Relaxed structures from a DFT study of these cases:
- Mg in place of one Ir atom in the top plane of the Ir(111) surface
- Mg in place of one Ir atom 2.2 Å below the Ir(111) surface
- Mg in place of one Ir atom 4.4 Å below the Ir(111) surface

They can include metastable forms, forms that only their symmetry keeps from distorting, and reference structures, such as a clean host or a free molecule. Many lattices were held, and may come from another functional. Learned potentials proposed many of the starting structures, and made any amorphous part.

A slab (53 Ir and 1 Mg atoms), relaxed in rev-vdW-DF2 with the first 18 atoms held:
54
Lattice="8.1915 0 0 -4.0958 7.0941 0 0 0 24.6" pbc="T T F"
Ir 1.365 0.788 5.5
Ir 4.096 0.788 5.5
Ir 6.826 0.788 5.5
Ir 0 3.153 5.5
Ir 2.731 3.153 5.5
Ir 5.461 3.153 5.5
Ir -1.365 5.518 5.5
Ir 1.365 5.518 5.5
Ir 4.096 5.518 5.5
Ir 0 0 7.73
Ir 2.731 0 7.73
Ir 5.461 0 7.73
Ir -1.365 2.365 7.73
Ir 1.365 2.365 7.73
Ir 4.096 2.365 7.73
Ir -2.73 4.729 7.73
Ir 0 4.729 7.73
Ir 2.73 4.729 7.73
Ir 0.002 1.574 9.934
Ir 2.731 1.576 9.944
Ir 5.459 1.574 9.934
Ir 1.369 3.94 9.934
Ir 4.093 3.94 9.934
Ir -2.732 6.309 9.934
Ir 0.001 6.309 9.934
Ir 2.731 6.306 9.938
Ir -1.364 3.942 9.964
Ir 1.362 0.786 12.175
Ir 4.099 0.786 12.176
Ir 6.826 0.792 12.168
Ir 0.006 3.15 12.164
Ir 5.456 3.15 12.163
Ir 2.731 3.157 12.176
Ir -1.365 5.524 12.164
Ir 1.362 5.515 12.168
Ir 4.099 5.515 12.168
Ir 0.01 0.006 14.393
Ir 2.73 0.028 14.411
Ir 5.451 0.006 14.393
Ir -1.365 2.381 14.363
Ir 1.389 2.351 14.411
Ir 4.073 2.351 14.411
Ir -2.716 4.721 14.363
Ir -0.015 4.721 14.363
Ir 2.73 4.717 14.393
Ir -0.039 1.566 16.556
Ir 5.5 1.566 16.555
Ir -1.367 3.94 16.559
Ir 1.354 3.98 16.555
Ir 4.106 3.98 16.555
Ir -2.759 6.277 16.555
Ir 0.028 6.276 16.555
Ir 2.73 6.305 16.6
Mg 2.731 1.576 17.095

A slab (53 Ir and 1 Mg atoms), relaxed in rev-vdW-DF2 with the first 18 atoms held:
54
Lattice="8.1915 0 0 -4.0958 7.0941 0 0 0 24.6" pbc="T T F"
Ir 1.365 0.788 5.5
Ir 4.096 0.788 5.5
Ir 6.826 0.788 5.5
Ir 0 3.153 5.5
Ir 2.731 3.153 5.5
Ir 5.461 3.153 5.5
Ir -1.365 5.518 5.5
Ir 1.365 5.518 5.5
Ir 4.096 5.518 5.5
Ir 0 0 7.73
Ir 2.731 0 7.73
Ir 5.461 0 7.73
Ir -1.365 2.365 7.73
Ir 1.365 2.365 7.73
Ir 4.096 2.365 7.73
Ir -2.73 4.729 7.73
Ir 0 4.729 7.73
Ir 2.73 4.729 7.73
Ir 0.001 1.577 9.929
Ir 2.73 1.577 9.929
Ir 5.461 1.577 9.939
Ir -1.364 3.94 9.94
Ir 1.365 3.94 9.929
Ir 4.094 3.94 9.94
Ir -2.731 6.308 9.94
Ir -0.001 6.306 9.939
Ir 2.731 6.305 9.939
Ir 1.365 0.786 12.176
Ir 4.087 0.792 12.159
Ir 6.834 0.792 12.159
Ir 5.461 3.138 12.176
Ir -0.002 3.153 12.176
Ir 2.732 3.154 12.176
Ir -1.353 5.524 12.176
Ir 1.365 5.508 12.158
Ir 4.083 5.525 12.176
Ir 2.738 0.001 14.391
Ir 8.182 0.002 14.391
Ir 1.365 2.365 14.376
Ir 4.098 2.356 14.391
Ir 6.823 2.355 14.391
Ir 0.004 4.735 14.391
Ir 2.724 4.736 14.391
Ir 5.46 4.729 14.399
Mg 1.364 7.093 14.4
Ir -0.029 1.56 16.558
Ir 2.763 1.558 16.558
Ir 5.461 1.577 16.58
Ir -1.347 3.927 16.558
Ir 4.076 3.93 16.558
Ir 1.366 3.979 16.558
Ir -2.733 6.328 16.558
Ir -0.005 6.303 16.58
Ir 2.732 6.306 16.58

A slab (53 Ir and 1 Mg atoms), relaxed in rev-vdW-DF2 with the first 18 atoms held:
54
Lattice="8.1915 0 0 -4.0958 7.0941 0 0 0 24.6" pbc="T T F"
Ir 1.365 0.788 5.5
Ir 4.096 0.788 5.5
Ir 6.826 0.788 5.5
Ir 0 3.153 5.5
Ir 2.731 3.153 5.5
Ir 5.461 3.153 5.5
Ir -1.365 5.518 5.5
Ir 1.365 5.518 5.5
Ir 4.096 5.518 5.5
Ir 0 0 7.73
Ir 2.731 0 7.73
Ir 5.461 0 7.73
Ir -1.365 2.365 7.73
Ir 1.365 2.365 7.73
Ir 4.096 2.365 7.73
Ir -2.73 4.729 7.73
Ir 0 4.729 7.73
Ir 2.73 4.729 7.73
Ir -0.003 1.575 9.944
Ir 2.731 1.566 9.949
Ir 5.464 1.575 9.944
Ir -1.365 3.935 9.928
Ir 1.356 3.947 9.949
Ir 4.105 3.947 9.949
Ir -2.736 6.309 9.928
Ir 0.005 6.309 9.928
Ir 2.73 6.309 9.944
Ir 1.366 0.791 12.175
Ir 4.095 0.791 12.175
Ir 6.826 0.788 12.18
Ir 0.003 3.153 12.175
Ir 2.731 3.153 12.169
Ir 5.458 3.153 12.175
Mg -1.365 5.518 12.171
Ir 1.367 5.515 12.175
Ir 4.093 5.515 12.175
Ir -1.365 2.375 14.381
Ir 1.371 2.367 14.39
Ir 4.092 2.367 14.389
Ir -2.726 4.732 14.424
Ir -0.004 4.732 14.425
Ir 2.731 4.724 14.39
Ir -4.086 7.089 14.381
Ir -1.365 7.09 14.424
Ir 1.357 7.089 14.381
Ir 0 1.576 16.567
Ir 2.731 1.605 16.595
Ir 5.463 1.576 16.567
Ir -1.365 3.94 16.592
Ir 1.39 3.928 16.595
Ir 4.072 3.928 16.594
Ir -2.731 6.307 16.592
Ir 0.002 6.307 16.592
Ir 2.731 6.309 16.567
